Relaxed point defects in SnSi3Ge4 (P-43m)

Each is one defect in a periodic cell, named by the atoms that it adds and removes. Nearby atoms may have rearranged, and its site needn't be the most stable one. Unless it was free, the lattice is the bulk crystal's, which may come from another functional.

One interstitial Ge atom (Ge25Si18Sn6, charge -4), loosely relaxed in r2SCAN:
49
Lattice="-5.6869 -5.6869 5.6869 -5.6869 5.6869 5.6869 -5.6869 0 -11.3738" pbc="T T T"
Ge -7.449 1.797 -7.233
Sn -5.814 0.141 -5.806
Si -8.612 -2.806 -5.644
Si -8.106 2.6 -5.008
Ge -10.089 -4.072 -4.162
Ge -7.201 -1.425 -4.224
Ge -12.744 -1.316 -4.201
Ge -9.921 1.449 -4.04
Si -5.739 -2.825 -2.884
Si -2.829 -0.01 -2.892
Si -11.426 2.901 -2.856
Si -11.404 -2.679 -2.742
Si -8.569 -0.049 -2.734
Si -5.423 2.708 -2.558
Ge -7.275 -4.181 -1.562
Ge -4.214 -1.466 -1.583
Ge -12.937 1.562 -1.493
Ge -9.948 4.258 -1.525
Ge -7.189 1.449 -1.418
Ge -9.897 -1.468 -1.331
Sn -5.662 -0.056 -0.008
Si -8.618 2.873 -0.037
Si -8.521 -2.849 0.064
Ge -14.507 -0.93 0.059
Sn -11.56 -0.041 0.052
Ge -1.483 -1.438 1.413
Ge -4.191 1.495 1.425
Ge -7.228 4.227 1.38
Ge -9.895 -4.257 1.482
Ge -7.178 -1.46 1.523
Ge -9.965 1.479 1.452
Ge -12.515 -1.512 2.021
Si -14.326 -0.014 2.7
Si -5.765 2.881 2.679
Si -5.677 -2.809 2.829
Si -8.547 0.018 2.845
Si -2.825 0.045 2.79
Ge -4.158 -1.458 4.139
Ge -7.177 1.546 4.13
Ge -7.125 -4.213 4.171
Ge -9.703 -1.487 4.34
Sn -11.407 0.023 5.586
Sn -5.598 0.103 5.592
Si -8.539 2.921 5.607
Si -8.354 -2.825 5.778
Ge -9.939 1.602 7.034
Si -8.575 0.163 8.359
Ge -9.448 -1.884 9.219
Sn -11.282 -0.086 11.243

One interstitial Ge atom (Ge25Si18Sn6, charge -1, atomic moments summing to 0.5 μB), loosely relaxed in r2SCAN:
49
Lattice="-5.6869 -5.6869 5.6869 -5.6869 5.6869 5.6869 -5.6869 0 -11.3738" pbc="T T T"
Ge -7.129 1.513 -7.294
Sn -5.494 0.085 -5.887
Si -8.497 -2.643 -5.779
Si -8.543 2.755 -5.797
Sn -11.327 -5.648 -5.647
Ge -10.021 -3.813 -4.368
Ge -7.089 -1.298 -4.306
Ge -9.902 1.473 -4.244
Si -11.468 -2.621 -2.879
Si -5.578 -2.571 -2.89
Si -8.512 0.054 -2.863
Si -11.474 2.723 -2.882
Si -5.599 2.74 -2.914
Si -2.711 0.066 -2.836
Ge -8.782 -4.677 -2.549
Ge -9.925 -1.342 -1.462
Ge -4.092 -1.332 -1.483
Ge -12.995 1.488 -1.502
Ge -7.17 1.526 -1.482
Ge -9.981 3.828 -1.418
Ge -7.04 -3.582 -1.34
Sn -5.685 0.042 0.005
Sn -11.477 0.08 0.058
Si -8.587 2.695 0.144
Si -8.544 -2.553 0.153
Ge -12.769 -1.749 1.316
Ge -9.741 -4.219 1.447
Ge -1.487 -1.467 1.487
Ge -4.198 1.543 1.464
Ge -7.189 4.194 1.48
Ge -7.176 -1.295 1.63
Ge -9.957 1.446 1.643
Si -5.672 -2.776 2.815
Si -2.822 0.065 2.761
Si -5.695 2.876 2.836
Si -8.559 0.07 2.994
Si -13.606 -1.094 3.408
Ge -4.187 -1.371 4.1
Ge -7.103 -4.122 4.229
Ge -9.903 -1.506 4.191
Ge -7.195 1.588 4.244
Sn -11.665 -0.046 5.392
Sn -5.713 0.028 5.635
Si -8.539 -2.793 5.697
Si -8.571 2.891 5.713
Ge -10.071 1.463 7.034
Ge -7.285 -1.325 7.155
Si -8.697 0.093 8.485
Ge -9.901 -1.469 9.872

One interstitial Si atom (Ge24Si19Sn6, charge +2), relaxed in r2SCAN:
49
Lattice="-5.6869 -5.6869 5.6869 -5.6869 5.6869 5.6869 -5.6869 0 -11.3738" pbc="T T T"
Ge -7.189 1.484 -7.163
Si -8.58 -2.803 -5.708
Sn -5.658 0.024 -5.716
Si -8.553 2.833 -5.691
Ge -9.962 -4.213 -4.209
Ge -7.174 -1.407 -4.202
Ge -9.911 1.484 -4.205
Si -11.419 -2.841 -2.851
Si -11.392 2.835 -2.853
Si -5.67 -2.802 -2.796
Si -8.543 0.048 -2.834
Si -2.823 0.017 -2.833
Si -5.678 2.832 -2.826
Ge -9.792 -1.593 -1.58
Ge -12.864 1.457 -1.513
Ge -7.172 1.494 -1.473
Ge -9.919 4.137 -1.464
Ge -7.168 -4.222 -1.413
Ge -4.148 -1.438 -1.446
Sn -11.266 -0.126 -0.104
Si -8.524 -2.85 0.037
Sn -5.684 0.012 0.004
Si -8.519 2.849 0.012
Si -12.785 1.454 1.416
Ge -9.891 -4.211 1.501
Ge -12.856 -1.522 1.483
Ge -7.161 -1.47 1.49
Ge -1.501 -1.476 1.494
Ge -9.856 1.466 1.491
Ge -4.202 1.5 1.477
Ge -7.179 4.211 1.499
Si -5.687 -2.841 2.834
Si -2.848 0.023 2.826
Si -5.697 2.834 2.833
Si -14.262 -0.027 2.882
Si -8.524 -0.026 2.872
Ge -4.237 -1.436 4.142
Ge -7.157 -4.185 4.207
Ge -9.87 -1.514 4.202
Ge -7.184 1.496 4.194
Ge -4.209 4.17 4.187
Sn -5.7 5.645 5.649
Si -8.522 -2.851 5.692
Sn -11.332 -0.041 5.701
Sn -5.701 0.005 5.674
Si -8.526 2.845 5.695
Ge -7.183 -1.469 7.166
Ge -9.886 1.496 7.174
Si -8.563 -0.024 8.527

One interstitial Sn atom (Ge24Si18Sn7, charge +2), relaxed in r2SCAN:
49
Lattice="-5.6869 -5.6869 5.6869 -5.6869 5.6869 5.6869 -5.6869 0 -11.3738" pbc="T T T"
Ge -7.168 1.471 -7.174
Si -8.514 -2.755 -5.68
Sn -11.372 0.016 -5.676
Sn -5.664 0.019 -5.688
Si -8.519 2.789 -5.677
Ge -7.133 -1.453 -4.18
Ge -9.867 1.467 -4.19
Ge -10.025 -4.066 -4.095
Si -11.261 2.97 -2.934
Si -5.659 -2.811 -2.831
Si -8.501 0.01 -2.834
Si -2.816 -0.017 -2.844
Si -11.466 -2.712 -2.739
Si -5.561 2.717 -2.724
Ge -12.698 1.617 -1.58
Ge -7.112 -4.155 -1.46
Ge -9.825 -1.497 -1.479
Ge -4.175 -1.475 -1.486
Ge -9.846 4.237 -1.478
Ge -7.165 1.461 -1.444
Si -8.497 -2.847 0.026
Sn -14.213 -0.009 0.021
Sn -11.214 0.032 0.022
Sn -5.672 -0.033 0.006
Sn -0.144 0.027 -0.018
Si -8.514 2.851 -0.005
Ge -9.835 -4.231 1.488
Ge -7.171 -1.469 1.501
Ge -1.527 -1.49 1.497
Ge -9.839 1.545 1.542
Ge -4.185 1.459 1.462
Ge -7.173 4.196 1.467
Ge -12.674 -1.59 1.606
Si -5.786 2.719 2.741
Si -5.689 -2.811 2.842
Si -14.173 0.045 2.913
Si -8.537 -0.013 2.858
Si -2.852 0.009 2.853
Ge -4.347 4.098 4.092
Ge -7.203 -4.134 4.155
Ge -9.86 -1.491 4.234
Ge -4.214 -1.46 4.197
Ge -7.202 1.459 4.214
Si -8.526 -2.835 5.711
Sn -11.361 -0.011 5.693
Si -8.538 2.839 5.682
Ge -7.191 -1.447 7.18
Ge -9.922 1.527 7.164
Si -8.545 0.05 8.486
